Relaxed point defects in BaTi4O9 (Pmmn)

Each is one defect in a periodic cell, named by the atoms that it adds and removes. Nearby atoms may have rearranged, and its site needn't be the most stable one. Unless it was free, the lattice is the bulk crystal's, which may come from another functional.

Ti in place of one O atom (Ba8O71Ti33, charge +3, atomic moments summing to 0.8 μB), loosely relaxed in r2SCAN:
112
Lattice="-7.571 0 6.3237 7.571 0 6.3237 0 14.5706 0" pbc="T T T"
O 0.938 10.936 1.023
Ba 0.976 3.571 1.355
Ti 0.953 12.748 1.542
O -0.944 13.136 1.515
O -0.953 8.769 1.627
Ti 0.934 9.209 1.594
Ti -0.946 0.554 1.936
Ti -0.967 6.787 1.94
O 0.953 0.17 2.197
O 0.942 7.153 2.24
O -0.947 5.085 2.849
O -0.945 2.214 2.908
O 2.853 2.204 2.889
O 2.848 5.128 2.889
O -2.916 9.519 3.418
O -2.862 12.395 3.403
O 0.978 12.4 3.404
O 0.99 9.512 3.531
O -4.771 7.418 4.142
O -0.966 7.466 4.141
O -4.733 14.412 4.1
O -0.941 14.418 4.113
O 2.855 14.422 4.1
O 2.878 7.476 4.249
Ti -2.922 7.823 4.224
Ti 1.028 7.77 4.198
Ti 4.74 7.831 4.439
Ti -2.854 14.046 4.377
Ti 4.749 14.025 4.369
Ti 0.974 14.055 4.373
Ti 2.865 1.853 4.749
Ti -0.952 5.287 4.672
O -2.838 1.449 4.799
O 4.748 1.438 4.8
O 0.957 1.455 4.796
Ti -0.944 1.825 4.762
Ti -4.747 1.85 4.752
Ti -4.718 5.363 4.76
Ti 2.849 5.379 4.78
O -2.818 5.797 4.76
O 0.928 5.81 4.76
O 4.75 5.817 4.819
Ba -0.946 11.205 4.84
Ba -4.707 11.028 5.046
Ba 2.879 11.061 4.973
O -4.749 3.628 5.331
O 2.87 3.634 5.31
O -0.944 3.635 5.388
O -2.722 8.659 5.942
O -6.625 13.139 5.902
O -2.832 13.176 5.911
O 0.947 13.18 5.906
O 4.747 13.182 5.916
O -6.643 8.606 6.042
O 4.836 8.649 5.984
Ti -0.963 7.881 6.089
O -4.715 1.394 6.705
O -0.935 1.384 6.708
O 2.837 1.401 6.705
O 6.629 1.387 6.716
O -4.682 5.935 6.682
O 2.776 5.89 6.701
O 6.615 5.946 6.72
O -0.916 6.138 6.722
O -2.867 10.934 7.333
O 0.97 10.89 7.251
O 4.723 10.948 7.311
Ba 0.992 3.524 7.629
Ba -2.872 3.525 7.653
Ba 4.705 3.555 7.665
O 2.79 8.729 7.741
O -0.898 8.764 7.8
O -4.727 13.141 7.808
O -0.938 13.114 7.818
O 2.837 13.132 7.801
O -4.72 8.755 7.889
Ti 4.708 9.21 7.857
Ti -2.828 12.728 7.873
Ti 0.951 12.693 7.85
Ti 4.726 12.741 7.866
Ti -2.899 9.222 7.962
Ti 1.012 9.247 8.062
Ti -4.721 0.546 8.245
Ti 2.837 0.542 8.243
Ti -4.688 6.723 8.229
Ti 2.794 6.702 8.246
Ti -0.932 0.536 8.253
O 0.951 0.135 8.521
O -2.826 0.157 8.524
O 4.73 0.168 8.524
O 4.691 7.156 8.537
Ti -0.932 6.634 8.583
O -2.811 7.146 8.581
O 0.932 7.16 8.606
O -0.928 2.187 9.222
O 2.83 2.193 9.216
O -0.935 4.983 9.228
O 2.82 5.079 9.209
O -2.833 12.376 9.732
O 0.96 12.351 9.712
O -2.787 9.494 9.802
O 0.94 9.513 9.877
O -0.932 7.39 10.43
O -0.933 14.405 10.425
Ti 0.957 13.998 10.681
Ti 0.965 7.796 10.81
O 0.951 1.418 11.132
Ti -0.931 1.828 11.079
Ti -0.945 5.352 11.224
O 0.936 5.811 11.165
Ba -0.952 11.016 11.356
O -0.936 3.613 11.699

Ti in place of one O atom (Ba8O71Ti33, charge +1, atomic moments summing to 0.9 μB), loosely relaxed in r2SCAN:
112
Lattice="-7.571 0 6.3237 7.571 0 6.3237 0 14.5706 0" pbc="T T T"
O 0.957 10.939 1.035
Ba 0.964 3.626 1.355
Ti 0.964 12.734 1.534
O -0.936 13.125 1.519
O -0.949 8.758 1.622
Ti 0.952 9.184 1.591
Ti -0.939 0.551 1.933
Ti -0.962 6.746 1.952
O 0.962 0.172 2.189
O 0.941 7.155 2.244
O -0.944 2.204 2.887
O 2.863 2.212 2.875
O -0.946 5.066 2.873
O 2.831 5.12 2.901
O -2.882 9.521 3.435
O -2.867 12.391 3.401
O 0.992 12.402 3.405
O 0.953 9.525 3.549
O -0.967 7.438 4.145
O -4.731 14.414 4.09
O -0.937 14.402 4.096
O 2.861 14.427 4.091
O -4.771 7.421 4.16
O 2.86 7.466 4.249
Ti -2.894 7.812 4.253
Ti 0.986 7.794 4.252
Ti 4.728 7.853 4.434
Ti -2.847 14.046 4.364
Ti 4.755 14.024 4.362
Ti 0.975 14.061 4.363
Ti 2.865 1.871 4.747
Ti -0.959 5.342 4.736
O 4.752 1.443 4.785
O -2.837 1.452 4.777
O 0.96 1.462 4.771
Ti -4.743 1.864 4.752
Ti -0.944 1.854 4.761
Ti -4.74 5.388 4.776
Ti 2.845 5.408 4.788
O -2.841 5.794 4.772
O 0.931 5.816 4.789
O 4.733 5.817 4.836
Ba -0.932 11.185 4.838
Ba 2.887 11.021 4.947
Ba -4.709 10.973 5.023
O -4.762 3.628 5.333
O 2.868 3.636 5.311
O -0.95 3.613 5.373
O -6.62 13.135 5.895
O -2.827 13.191 5.906
O 0.949 13.205 5.906
O 4.752 13.184 5.912
O -6.639 8.648 6.026
O -2.781 8.649 5.971
O 4.824 8.668 5.988
Ti -0.973 7.844 6.144
O -4.708 1.381 6.691
O -0.929 1.356 6.69
O 2.841 1.386 6.69
O 6.634 1.358 6.698
O -4.694 5.923 6.708
O 2.781 5.871 6.727
O 6.614 5.906 6.736
O -0.939 6.002 6.719
O 0.985 10.9 7.213
O -2.839 10.945 7.312
O 4.743 10.947 7.316
Ba -2.852 3.622 7.69
Ba 0.965 3.62 7.663
Ba 4.712 3.614 7.666
O 2.818 8.729 7.755
Ti 0.961 12.683 7.837
O -4.719 13.141 7.805
O -0.93 13.105 7.816
O 2.844 13.128 7.796
O -4.742 8.754 7.915
O -0.925 8.795 7.896
Ti -2.857 9.198 7.914
Ti 4.74 9.192 7.872
Ti -2.821 12.716 7.859
Ti 4.733 12.728 7.857
Ti 1.013 9.222 7.978
Ti -0.927 0.536 8.247
Ti 2.84 0.55 8.238
Ti -4.711 0.554 8.241
Ti -4.708 6.74 8.254
Ti 2.802 6.716 8.264
O 0.957 0.129 8.518
O -2.818 0.157 8.521
O 4.733 0.164 8.517
Ti -0.942 6.715 8.531
O 4.696 7.152 8.541
O -2.844 7.148 8.587
O 0.947 7.151 8.607
O -0.921 2.181 9.209
O 2.828 2.2 9.203
O 2.825 5.081 9.224
O -0.952 4.97 9.256
O 0.97 12.343 9.706
O -2.833 12.377 9.729
O -2.834 9.497 9.816
O 0.915 9.496 9.853
O -0.928 14.397 10.416
O -0.945 7.396 10.477
Ti 0.959 13.992 10.671
Ti 0.951 7.82 10.784
O 0.955 1.417 11.119
Ti -0.927 1.848 11.084
Ti -0.955 5.364 11.144
O 0.933 5.812 11.17
Ba -0.945 10.96 11.327
O -0.934 3.606 11.699

Ti in place of one O atom (Ba8O71Ti33, charge +5, atomic moments summing to 0.9 μB), loosely relaxed in r2SCAN:
112
Lattice="-7.571 0 6.3237 7.571 0 6.3237 0 14.5706 0" pbc="T T T"
O 0.938 10.941 1.017
Ba 0.993 3.542 1.334
O -0.934 13.136 1.487
Ti 0.901 9.269 1.605
Ti 0.957 12.781 1.557
O -0.956 8.801 1.672
Ti -1.01 6.791 1.837
Ti -0.935 0.547 1.917
O 0.961 0.16 2.19
O 0.911 7.152 2.316
O -0.925 2.211 2.882
O 2.846 2.204 2.891
O 2.895 5.148 2.856
O -1.023 5.228 2.887
O -2.935 9.63 3.394
O -2.831 12.39 3.391
O 0.963 12.379 3.399
O 0.96 9.463 3.631
O -4.779 7.486 4.103
Ti 0.999 7.7 4.093
O -4.717 14.415 4.096
O -0.931 14.415 4.102
O 2.855 14.416 4.095
O 2.872 7.483 4.2
Ti -3.002 7.979 4.183
Ti -2.834 14.031 4.372
Ti 0.969 14.028 4.378
Ti 4.752 14.042 4.371
Ti 4.77 7.807 4.494
O -0.878 7.655 4.609
Ti -4.715 1.849 4.74
Ti -0.933 1.795 4.731
Ti 2.862 1.826 4.741
Ti -0.865 5.282 4.731
O 0.966 5.786 4.723
O -2.827 1.432 4.798
O 0.962 1.434 4.801
O 4.751 1.444 4.788
Ti 2.895 5.349 4.775
Ti -4.714 5.386 4.769
O 4.766 5.811 4.76
O -2.742 6.031 5.005
Ba -0.977 11.107 4.965
Ba 2.879 11.124 4.97
Ba -4.721 11.12 5.06
O -0.964 3.611 5.3
O 2.879 3.633 5.304
O -4.655 3.667 5.302
O -3.074 8.744 5.932
O -6.611 13.144 5.897
O 0.961 13.136 5.903
O -2.826 13.162 5.907
O 4.745 13.202 5.913
O 4.844 8.571 6.036
O -6.644 8.557 6.105
Ti -1.812 7.36 6.329
O -4.72 1.434 6.706
O -0.919 1.413 6.705
O 2.847 1.401 6.702
O 6.638 1.372 6.698
O 2.837 5.933 6.669
O -4.807 5.998 6.665
O 6.62 5.968 6.653
O -0.749 5.815 6.779
O 4.724 10.962 7.239
O 0.934 10.847 7.271
O -2.845 10.96 7.346
O -0.838 8.638 7.504
Ba 0.99 3.487 7.605
Ba -2.818 3.47 7.663
Ba 4.723 3.496 7.66
O 2.76 8.758 7.729
Ti 4.691 9.282 7.845
O -0.927 13.122 7.808
O 2.843 13.118 7.801
O -4.721 13.151 7.801
Ti 0.957 12.683 7.86
Ti -2.819 12.776 7.883
Ti 4.736 12.764 7.873
O -4.756 8.802 8.028
Ti -2.97 9.301 7.986
Ti 0.952 9.225 8.111
Ti -0.91 0.538 8.236
Ti 2.842 0.535 8.237
Ti -4.716 0.557 8.234
Ti -4.681 6.724 8.224
Ti 2.851 6.725 8.224
O -2.741 7.125 8.214
O 0.964 0.128 8.515
O -2.817 0.169 8.507
O 4.739 0.162 8.512
Ti -0.792 6.594 8.53
O 0.994 7.153 8.599
O 4.726 7.232 8.602
O -0.908 2.178 9.221
O 2.839 2.194 9.211
O 2.971 5.137 9.227
O -0.906 4.944 9.255
O -2.831 12.382 9.729
O 0.965 12.355 9.712
O -2.694 9.42 9.801
O 0.87 9.505 9.891
O -0.927 7.368 10.393
O -0.923 14.405 10.423
Ti 0.969 14.02 10.683
Ti 0.935 7.792 10.854
O 0.972 1.431 11.129
Ti -0.916 1.813 11.071
Ti -0.928 5.294 11.142
O 0.971 5.804 11.114
Ba -0.954 11.118 11.351
O -0.918 3.603 11.716

Ti in place of one Ba atom (Ba7O72Ti33, charge +2), relaxed in r2SCAN:
112
Lattice="-7.571 0 6.3237 7.571 0 6.3237 0 14.5706 0" pbc="T T T"
O 0.944 10.927 0.898
O -0.958 8.701 1.477
Ti 0.936 9.17 1.501
Ti 0.938 12.684 1.502
O -0.952 13.152 1.478
Ti -0.894 0.567 1.911
Ti -0.898 6.714 1.911
O 0.945 0.075 2.174
O 0.94 7.208 2.175
O -0.488 2.27 2.891
O 2.345 2.287 2.883
O -0.492 5.011 2.892
O 2.344 4.998 2.884
Ti 0.993 3.639 3.398
O -2.845 9.457 3.38
O 0.948 9.531 3.362
O 0.956 12.324 3.363
O -2.84 12.399 3.381
O -4.73 7.396 4.068
O -0.936 7.401 4.085
O 2.828 7.389 4.08
O -4.725 14.458 4.07
O -0.931 14.452 4.085
O 2.832 14.467 4.078
Ti -2.853 7.825 4.319
Ti 4.748 7.823 4.32
Ti 0.945 7.906 4.347
Ti -2.848 14.03 4.319
Ti 0.95 13.95 4.347
Ti 4.752 14.032 4.321
O -2.768 1.521 4.679
O 4.669 1.531 4.673
O -2.773 5.764 4.679
O 4.665 5.753 4.674
Ti -4.738 1.904 4.802
Ti -4.742 5.38 4.801
Ti -0.919 1.778 4.859
Ti 2.826 1.767 4.886
Ti -0.922 5.505 4.859
Ti 2.822 5.517 4.886
Ba -4.728 10.922 4.898
O 0.95 1.26 4.998
O -0.367 3.64 4.99
O 2.281 3.641 4.999
O 0.946 6.023 4.999
Ba -0.958 10.924 4.951
Ba 2.856 10.922 4.956
O -4.584 3.642 5.341
O -6.624 8.635 5.901
O -2.83 8.649 5.887
O 4.712 8.64 5.891
O 0.947 8.803 5.867
O 0.953 13.052 5.866
O -6.621 13.219 5.902
O -2.82 13.207 5.888
O 4.718 13.214 5.891
O -4.578 1.332 6.685
O 6.473 1.328 6.678
O -1.047 1.616 6.747
O -1.054 5.663 6.747
O -4.586 5.952 6.684
O 6.47 5.952 6.677
O 2.951 1.61 6.75
O 2.947 5.673 6.75
O -2.803 10.928 7.313
O 4.707 10.928 7.309
O 0.941 10.928 7.411
Ba 0.947 3.645 7.698
Ba -3.148 3.645 7.814
Ba 5.042 3.641 7.81
O -0.953 8.641 7.802
O 2.836 8.647 7.809
O -4.728 8.694 7.798
Ti -2.828 9.13 7.808
Ti 0.944 9.12 7.844
Ti 4.724 9.132 7.812
Ti -2.825 12.724 7.809
Ti 0.946 12.734 7.845
Ti 4.725 12.722 7.813
O -4.722 13.161 7.796
O -0.947 13.212 7.804
O 2.841 13.208 7.81
Ti -4.784 0.544 8.228
Ti -4.789 6.739 8.227
Ti -0.97 0.631 8.279
Ti 2.862 0.624 8.292
Ti -0.974 6.653 8.276
Ti 2.857 6.66 8.291
O -2.864 0.224 8.542
O 0.948 0.233 8.454
O 4.761 0.218 8.543
O -2.87 7.06 8.541
O 0.943 7.05 8.453
O 4.756 7.067 8.542
O -0.932 2.228 9.249
O 2.835 2.228 9.25
O -0.939 5.055 9.249
O 2.831 5.055 9.249
O 0.941 9.442 9.72
O -2.839 9.452 9.704
O -2.837 12.403 9.705
O 0.948 12.413 9.722
O -0.95 7.396 10.4
O -0.945 14.458 10.399
Ti 0.944 7.808 10.684
Ti 0.95 14.047 10.684
O 0.954 1.473 11.15
Ti -0.918 1.904 11.126
Ti -0.922 5.378 11.124
O 0.95 5.811 11.147
Ba -0.945 10.924 11.217
O -1.066 3.641 11.666

Ti in place of one Ba atom (Ba7O72Ti33, charge +1, atomic moments summing to 0.9 μB), loosely relaxed in r2SCAN:
112
Lattice="-7.571 0 6.3237 7.571 0 6.3237 0 14.5706 0" pbc="T T T"
O 0.948 10.927 0.9
O -0.955 8.718 1.484
Ti 0.944 9.168 1.507
Ti 0.944 12.685 1.508
O -0.953 13.135 1.485
Ti -0.903 0.557 1.917
Ti -0.905 6.725 1.916
O 0.946 0.082 2.178
O 0.944 7.202 2.177
O -0.574 2.239 2.882
O 2.458 2.245 2.883
O -0.575 5.045 2.882
O 2.454 5.039 2.881
Ti 0.961 3.641 3.329
O -2.854 9.464 3.389
O 0.951 9.533 3.364
O 0.953 12.32 3.365
O -2.852 12.389 3.389
O -4.729 7.403 4.072
O -0.937 7.428 4.093
O 2.832 7.421 4.091
O -0.935 14.427 4.093
O 2.833 14.433 4.092
O -4.727 14.451 4.073
Ti -2.848 7.826 4.327
Ti 4.744 7.822 4.328
Ti -2.847 14.028 4.327
Ti 4.746 14.031 4.329
Ti 0.948 7.906 4.353
Ti 0.95 13.948 4.353
O -2.777 1.505 4.688
O 4.674 1.513 4.687
O -2.778 5.779 4.687
O 4.672 5.77 4.686
Ti -0.919 1.793 4.836
Ti 2.818 1.792 4.845
Ti -4.734 1.895 4.802
Ti -4.735 5.387 4.801
Ti -0.92 5.49 4.835
Ti 2.816 5.491 4.844
Ba -4.747 10.928 4.912
O 0.947 1.258 4.98
O -0.437 3.642 5.025
O 2.336 3.642 5.032
O 0.945 6.026 4.98
Ba -0.943 10.929 4.955
Ba 2.84 10.928 4.958
O -4.583 3.642 5.332
O -6.624 8.631 5.904
O -2.83 8.657 5.892
O 4.723 8.652 5.894
O 0.946 8.81 5.871
O 0.948 13.044 5.872
O -6.621 13.223 5.905
O -2.828 13.197 5.893
O 4.726 13.201 5.895
O -4.585 1.319 6.678
O 6.481 1.318 6.675
O -1.048 1.584 6.741
O 2.944 1.58 6.742
O -1.05 5.699 6.74
O 2.943 5.704 6.74
O -4.588 5.966 6.677
O 6.479 5.966 6.675
O -2.805 10.926 7.313
O 4.699 10.927 7.312
O 0.943 10.927 7.419
Ba 0.948 3.643 7.678
Ba -3.124 3.644 7.788
Ba 5.011 3.642 7.782
O -4.724 8.711 7.807
O -0.948 8.652 7.805
O 2.837 8.655 7.806
Ti -2.832 9.133 7.821
Ti 0.945 9.122 7.847
Ti 4.724 9.135 7.822
Ti -2.832 12.72 7.821
Ti 0.945 12.732 7.848
Ti 4.724 12.719 7.822
O -4.722 13.142 7.808
O -0.947 13.2 7.806
O 2.839 13.198 7.806
Ti -4.775 0.555 8.241
Ti -4.777 6.727 8.24
Ti -0.968 0.621 8.274
Ti 2.859 0.618 8.277
Ti -0.97 6.661 8.272
Ti 2.858 6.665 8.276
O -2.861 0.206 8.543
O 0.947 0.225 8.456
O 4.756 0.201 8.542
O -2.863 7.078 8.542
O 0.945 7.058 8.455
O 4.754 7.083 8.541
O -0.938 2.226 9.241
O 2.836 2.224 9.242
O -0.941 5.058 9.242
O 2.836 5.06 9.242
O 0.945 9.441 9.726
O -2.828 9.46 9.714
O -2.826 12.393 9.714
O 0.947 12.412 9.727
O -0.947 7.401 10.399
O -0.945 14.453 10.4
Ti 0.948 7.804 10.684
Ti 0.95 14.049 10.685
O 0.951 1.475 11.146
Ti -0.93 1.896 11.125
Ti -0.932 5.386 11.125
O 0.95 5.808 11.144
Ba -0.93 10.928 11.233
O -1.07 3.641 11.659

Nb in place of one Ti atom (Ba8NbO72Ti31, charge +1), relaxed in r2SCAN:
112
Lattice="-7.571 0 6.3237 7.571 0 6.3237 0 14.5706 0" pbc="T T T"
O 0.945 10.984 0.976
Ba 0.945 3.616 1.326
O -0.962 8.706 1.526
O -0.949 13.15 1.512
Nb 0.944 9.183 1.554
Ti 0.947 12.804 1.556
Ti -0.967 0.572 1.94
Ti -0.971 6.677 1.958
O 0.946 0.173 2.194
O 0.942 7.101 2.224
O -0.951 2.212 2.897
O 2.842 2.21 2.895
O -0.959 5.054 2.903
O 2.846 5.051 2.904
O -2.831 9.484 3.428
O -2.829 12.373 3.423
O 0.947 12.382 3.409
O 0.944 9.51 3.483
O -4.734 7.437 4.107
O -0.947 7.428 4.114
O 2.832 7.426 4.113
O -4.73 14.414 4.107
O -0.944 14.422 4.108
O 2.838 14.421 4.105
Ti -2.839 7.837 4.39
Ti 0.941 7.786 4.43
Ti 4.725 7.836 4.39
Ti -2.836 14.026 4.384
Ti 0.948 14.025 4.387
Ti 4.73 14.026 4.384
O -2.839 1.445 4.8
O 0.946 1.447 4.798
O 4.732 1.445 4.8
Ti -4.733 1.866 4.755
Ti -0.947 1.864 4.767
Ti 2.837 1.864 4.764
Ti -4.737 5.409 4.767
Ti -0.964 5.401 4.784
Ti 2.849 5.401 4.786
O -2.843 5.837 4.807
O 0.943 5.828 4.811
O 4.731 5.836 4.807
Ba -4.715 10.967 4.915
Ba -0.957 10.965 5.012
Ba 2.849 10.965 5.015
O -4.735 3.64 5.306
O -0.951 3.637 5.335
O 2.842 3.636 5.332
O -6.63 8.681 5.903
O -2.852 8.671 5.942
O 4.735 8.67 5.941
O -6.627 13.196 5.925
O -2.837 13.173 5.927
O 0.945 13.172 5.927
O 4.729 13.175 5.928
O 0.944 8.637 5.961
O -4.723 1.406 6.709
O -0.943 1.383 6.709
O 2.839 1.38 6.706
O 6.616 1.405 6.714
O -4.737 5.878 6.716
O -0.944 5.898 6.712
O 2.831 5.899 6.711
O 6.624 5.879 6.716
O -2.835 10.926 7.338
O 0.942 10.926 7.316
O 4.727 10.925 7.337
Ba -2.838 3.612 7.649
Ba 0.946 3.625 7.663
Ba 4.719 3.614 7.65
O -4.724 8.703 7.849
O -0.948 13.119 7.84
O 2.84 13.118 7.84
O -4.73 13.15 7.833
O -0.948 8.736 7.851
O 2.833 8.736 7.851
Ti -2.799 9.155 7.88
Ti 0.945 9.164 7.882
Ti 4.689 9.155 7.879
Ti -2.84 12.709 7.876
Ti 0.947 12.707 7.879
Ti 4.736 12.709 7.876
Ti -0.944 0.548 8.259
Ti 2.835 0.548 8.257
Ti -4.714 0.571 8.257
Ti -4.717 6.673 8.283
Ti -0.954 6.716 8.272
Ti 2.834 6.716 8.271
O 0.946 0.146 8.531
O -2.834 0.16 8.533
O 4.726 0.159 8.534
O -2.839 7.12 8.537
O 4.722 7.121 8.537
O 0.942 7.138 8.553
O -0.942 2.201 9.212
O 2.834 2.2 9.21
O -0.947 5.073 9.215
O 2.832 5.074 9.215
O 0.944 9.497 9.748
O -2.85 12.373 9.746
O 0.946 12.366 9.747
O -2.856 9.483 9.752
O -0.951 7.436 10.43
O -0.948 14.415 10.431
Ti 0.943 7.82 10.664
Ti 0.947 14.031 10.7
O 0.946 1.444 11.126
Ti -0.95 1.866 11.082
Ti -0.949 5.408 11.091
O 0.943 5.845 11.122
Ba -0.965 10.966 11.235
O -0.943 3.64 11.636

Nb in place of one Ti atom (Ba8NbO72Ti31, charge -1), loosely relaxed in r2SCAN:
112
Lattice="-7.571 0 6.3237 7.571 0 6.3237 0 14.5706 0" pbc="T T T"
O 0.95 10.924 1.056
Ba 0.957 3.695 1.394
O -0.942 13.126 1.524
O -0.952 8.746 1.557
Ti 0.946 9.163 1.647
Ti 0.947 12.708 1.585
Ti -0.952 0.558 1.949
Ti -0.972 6.739 1.892
O 0.943 0.159 2.219
O 0.947 7.092 2.259
O -1.007 5.098 2.838
O 2.902 5.1 2.842
O -0.96 2.218 2.882
O 2.85 2.216 2.888
O -2.875 9.491 3.449
O -2.824 12.355 3.436
O 0.946 9.46 3.487
O 0.945 12.376 3.457
O -4.759 7.436 4.087
O -1.041 7.438 4.058
O 2.931 7.44 4.058
O -4.733 14.387 4.109
O -0.944 14.425 4.108
O 2.834 14.425 4.109
Ti -2.884 7.807 4.416
Ti 4.775 7.81 4.414
Ti -2.828 14.019 4.389
Ti 4.719 14.02 4.392
Ti 0.945 14.054 4.403
Nb 0.944 7.589 4.5
Ti -4.752 5.376 4.72
O 0.946 5.433 4.743
Ti -0.964 5.473 4.73
Ti 2.855 5.476 4.733
O -2.863 1.431 4.795
O 4.754 1.431 4.798
O 0.946 1.512 4.807
Ti -4.748 1.845 4.758
Ti -0.969 1.916 4.77
Ti 2.861 1.918 4.776
O -2.924 5.804 4.816
O 4.817 5.807 4.817
Ba -4.727 10.93 5.038
Ba -0.952 10.888 4.958
Ba 2.843 10.889 4.96
O -4.783 3.616 5.308
O -1.087 3.63 5.361
O 2.98 3.631 5.364
O -6.627 13.13 5.93
O -2.841 13.18 5.94
O 4.729 13.18 5.941
O -6.624 8.649 5.983
O 0.947 8.585 6.03
O -2.849 8.665 5.953
O 4.737 8.666 5.953
O 0.944 13.221 5.952
O -0.877 6.003 6.647
O 2.771 6.009 6.65
O 2.842 1.349 6.702
O -4.732 1.375 6.713
O -0.951 1.353 6.702
O 6.623 1.379 6.715
O -4.78 5.908 6.675
O 6.672 5.908 6.675
O -2.862 10.934 7.328
O 0.94 10.925 7.287
O 4.757 10.932 7.326
Ba 0.956 3.655 7.493
Ba -2.858 3.632 7.632
Ba 4.723 3.635 7.635
O -4.738 13.128 7.848
O -4.727 8.745 7.883
O -0.939 8.774 7.864
O 2.827 8.777 7.869
Ti -2.836 9.169 7.917
Ti 4.727 9.167 7.917
Ti -2.839 12.703 7.89
Ti 0.945 12.691 7.874
Ti 4.733 12.701 7.89
O -0.952 13.104 7.854
O 2.841 13.101 7.854
Ti 0.942 9.195 7.977
Ti -4.705 6.736 8.217
Ti -0.929 6.756 8.245
Ti 2.819 6.758 8.249
Ti -0.945 0.543 8.262
Ti 2.831 0.542 8.262
Ti -4.735 0.56 8.273
O -2.84 0.147 8.539
O 0.944 0.126 8.535
O 4.728 0.145 8.538
O -2.812 7.135 8.49
O 4.705 7.135 8.491
O 0.945 7.18 8.553
O -0.919 5.076 9.148
O -0.933 2.191 9.208
O 2.824 2.189 9.209
O 2.809 5.079 9.153
O 0.945 12.338 9.743
O -2.806 9.494 9.772
O 0.942 9.525 9.815
O -2.856 12.358 9.76
O -0.923 7.435 10.409
O -0.947 14.388 10.434
Ti 0.946 13.981 10.707
Ti 0.943 7.823 10.757
Ti -0.93 5.378 11.039
O 0.945 1.39 11.127
Ti -0.934 1.847 11.083
O 0.945 5.842 11.097
Ba -0.953 10.934 11.361
O -0.903 3.618 11.635

Nb in place of one Ti atom (Ba8NbO72Ti31, atomic moments summing to 0.9 μB), loosely relaxed in r2SCAN:
112
Lattice="-7.571 0 6.3237 7.571 0 6.3237 0 14.5706 0" pbc="T T T"
O 0.941 11 0.973
Ba 0.927 3.631 1.319
O -0.973 8.701 1.493
Nb 0.943 9.188 1.535
O -0.958 13.151 1.503
Ti 0.945 12.806 1.557
Ti -0.967 0.571 1.936
Ti -0.973 6.684 1.959
O 0.944 0.182 2.197
O 0.94 7.103 2.221
O -0.955 2.215 2.893
O 2.841 2.215 2.888
O 2.845 5.049 2.904
O -0.961 5.054 2.905
O -2.832 9.489 3.427
O -2.835 12.372 3.426
O 0.945 12.386 3.413
O 0.942 9.511 3.481
O -4.731 7.43 4.115
O -0.948 7.423 4.108
O 2.831 7.42 4.109
O -4.731 14.419 4.104
O -0.947 14.426 4.104
O 2.836 14.426 4.101
Ti -2.835 7.837 4.382
Ti 0.941 7.799 4.422
Ti 4.722 7.836 4.383
Ti -2.837 14.026 4.381
Ti 0.945 14.026 4.385
Ti 4.728 14.027 4.381
O -2.843 1.45 4.795
O 0.944 1.453 4.793
O 4.729 1.45 4.795
Ti -4.736 1.873 4.751
Ti -0.95 1.872 4.762
Ti 2.834 1.872 4.759
Ti -4.735 5.42 4.77
Ti -0.961 5.412 4.783
Ti 2.844 5.411 4.784
O -2.844 5.83 4.822
O 0.943 5.826 4.822
O 4.729 5.828 4.821
Ba -4.73 10.944 4.923
Ba -0.947 10.948 5.017
Ba 2.835 10.943 5.019
O -4.741 3.639 5.308
O -0.952 3.638 5.333
O 2.839 3.636 5.333
O -6.629 8.695 5.887
O -2.834 8.684 5.93
O 4.716 8.682 5.93
O -6.629 13.211 5.924
O -2.834 13.181 5.926
O 0.944 13.186 5.93
O 4.721 13.183 5.927
O 0.941 8.649 5.957
O -4.725 1.407 6.705
O -0.946 1.38 6.702
O 2.838 1.381 6.701
O 6.613 1.402 6.709
O -4.739 5.859 6.726
O -0.945 5.889 6.718
O 2.829 5.887 6.718
O 6.623 5.865 6.724
O -2.841 10.933 7.331
O 0.941 10.932 7.313
O 4.731 10.933 7.329
Ba -2.824 3.627 7.642
Ba 4.731 3.632 7.644
Ba 0.931 3.645 7.658
O -4.714 8.697 7.818
O -0.945 8.731 7.845
O 2.827 8.732 7.843
O -0.948 13.123 7.839
O 2.835 13.122 7.838
O -4.725 13.151 7.825
Ti -2.81 9.151 7.874
Ti 0.943 9.159 7.878
Ti 4.695 9.151 7.871
Ti -2.843 12.708 7.876
Ti 0.945 12.705 7.877
Ti 4.734 12.707 7.876
Ti -4.717 0.569 8.252
Ti -0.947 0.551 8.254
Ti 2.833 0.551 8.253
Ti -4.72 6.682 8.285
Ti -0.955 6.721 8.273
Ti 2.832 6.722 8.273
O -2.836 0.163 8.533
O 0.944 0.152 8.529
O 4.723 0.163 8.535
O -2.841 7.118 8.535
O 0.94 7.138 8.55
O 4.72 7.119 8.535
O -0.943 2.204 9.209
O 2.831 2.206 9.204
O -0.946 5.074 9.219
O 2.829 5.073 9.217
O 0.942 9.505 9.741
O -2.849 12.372 9.75
O 0.945 12.368 9.746
O -2.856 9.488 9.752
O -0.956 7.429 10.438
O -0.951 14.419 10.428
Ti 0.942 7.819 10.651
Ti 0.945 14.033 10.697
O 0.943 1.449 11.122
Ti -0.953 1.873 11.079
Ti -0.953 5.419 11.095
O 0.943 5.844 11.134
Ba -0.952 10.946 11.243
O -0.943 3.639 11.635
